Relaxed structures: R-3c GaF3(01-12) on P2/c ScTaO4(010)

1 cell of GaF3(01-12) on 1 of ScTaO4(010), with [2-1-10] along [100]; the film is strained by +0.2% and −2.6% in the plane and +0.1% along its normal. The learned potential PET-MAD placed the film on the substrate, for up to three pairs of terminations. DFT then relaxed up to 6 Å on each side of the interface, with the rest of the substrate held and the rest of the film rigid, and the same atoms of each slab alone.

The interface (36 F, 12 Ga, 32 O, 8 Sc and 8 Ta atoms), relaxed in r2SCAN+rVV10:
96
Lattice="4.8034 0 0 0.1299 5.1068 0 0 0 56" pbc="T T F"
O 3.561 0.28 6.519
O 1.292 2.287 6.519
Sc 4.893 3.837 7.129
Ta 2.425 1.281 7.606
O 3.543 2.829 8.139
O 1.44 4.843 8.143
O 3.469 0.292 9.293
O 1.389 2.269 9.29
Ta 2.499 3.831 9.751
Sc 0.033 1.276 10.51
O 3.742 3.024 10.907
O 1.253 4.637 10.908
O 3.681 0.482 12.184
O 1.187 2.072 12.184
Sc 0.097 3.83 12.54
Ta 2.434 1.277 13.365
O 3.522 2.881 13.773
O 1.476 4.779 13.773
O 3.458 0.328 14.97
O 1.411 2.226 14.97
Ta 2.499 3.83 15.379
Sc 0.032 1.277 16.203
O 3.746 3.035 16.559
O 1.252 4.625 16.559
O 3.681 0.482 17.86
O 1.187 2.072 17.86
Sc 0.097 3.83 18.215
Ta 2.434 1.277 19.04
O 3.522 2.881 19.449
O 1.476 4.779 19.449
O 3.458 0.328 20.646
O 1.411 2.226 20.646
Ta 2.499 3.83 21.054
Sc 0.032 1.277 21.879
O 3.746 3.035 22.234
O 1.252 4.625 22.234
O 3.685 0.477 23.454
O 1.183 2.078 23.559
Sc 4.86 3.824 23.918
Ta 2.433 1.204 24.66
O 1.58 4.665 24.994
O 3.655 2.683 25.269
O 3.568 0.111 26.093
O 1.518 2.122 26.387
Ta 2.542 3.779 26.789
Sc 4.708 1.236 27.28
O 1.142 4.666 27.523
O 3.727 2.977 28.154
F 3.101 0.438 28.568
F 0.624 1.431 29.392
F 1.236 3.898 29.826
Ga 4.371 3.001 29.987
Ga 2.063 0.384 30.148
F 2.901 1.989 30.604
F 3.672 4.528 30.767
F 1.292 0.271 31.847
F 0.234 2.651 31.782
F 3.506 0.939 33.133
F 2.871 3.49 33.082
Ga 4.409 2.538 33.563
Ga 2.071 5.094 33.601
F 1.119 1.58 34.1
F 0.514 4.124 34.052
F 3.732 2.393 35.343
F 2.73 4.902 35.34
F 0.417 0.604 36.586
F 1.152 3.159 36.633
Ga 4.397 2.189 37.111
Ga 2.06 4.742 37.108
F 2.841 1.215 37.588
F 3.576 3.778 37.636
F 0.254 1.993 38.876
F 1.387 4.591 38.879
F 2.874 2.802 40.122
F 3.48 0.251 40.169
Ga 4.388 1.833 40.645
Ga 2.051 4.387 40.647
F 0.496 3.413 41.124
F 1.101 0.869 41.173
F 3.714 1.682 42.415
F 2.712 4.191 42.412
F 1.134 2.448 43.706
F 0.529 5 43.658
Ga 2.052 4.038 44.138
Ga 4.388 1.477 44.221
F 2.818 0.512 44.661
F 3.555 3.08 44.699
F 1.301 3.895 45.858
F 0.185 1.275 46.025
F 2.906 2.152 47.193
F 3.607 4.602 47.302
Ga 2.006 3.708 47.542
Ga 4.385 1.133 47.887
F 1.149 0.11 48.272
F 0.633 2.714 48.265
F 3.68 1.067 49.485

The strained slab of R-3c GaF3(01-12) alone (36 F and 12 Ga atoms), relaxed in r2SCAN+rVV10:
48
Lattice="4.8034 0 0 0.1299 5.1068 0 0 0 34.56" pbc="T T F"
F 2.642 0.394 6.673
F 0.372 1.349 7.884
F 1.018 3.85 7.894
Ga 1.941 0.326 8.271
Ga 4.449 2.857 8.616
F 2.846 1.963 8.856
F 3.552 4.415 8.964
F 1.338 0.185 10.134
F 0.35 2.668 10.3
F 3.506 0.945 11.499
F 2.902 3.489 11.459
Ga 2.065 5.089 11.937
Ga 4.403 2.526 12.021
F 1.125 1.567 12.503
F 0.52 4.112 12.455
F 3.739 2.38 13.745
F 2.736 4.889 13.742
F 0.423 0.591 14.989
F 1.158 3.147 15.036
Ga 4.404 2.176 15.514
Ga 2.066 4.73 15.511
F 2.848 1.203 15.991
F 3.583 3.765 16.039
F 0.261 1.98 17.279
F 1.393 4.578 17.281
F 2.881 2.789 18.525
F 3.486 0.238 18.572
Ga 4.394 1.821 19.047
Ga 2.058 4.374 19.05
F 0.502 3.401 19.527
F 1.107 0.856 19.575
F 3.721 1.669 20.818
F 2.718 4.178 20.815
F 1.14 2.436 22.108
F 0.535 4.987 22.061
Ga 2.058 4.026 22.541
Ga 4.394 1.465 22.624
F 2.825 0.5 23.064
F 3.562 3.067 23.102
F 1.307 3.882 24.261
F 0.191 1.262 24.428
F 2.912 2.14 25.596
F 3.614 4.59 25.705
Ga 2.013 3.695 25.944
Ga 4.392 1.12 26.29
F 1.155 0.097 26.675
F 0.639 2.701 26.668
F 3.686 1.054 27.887
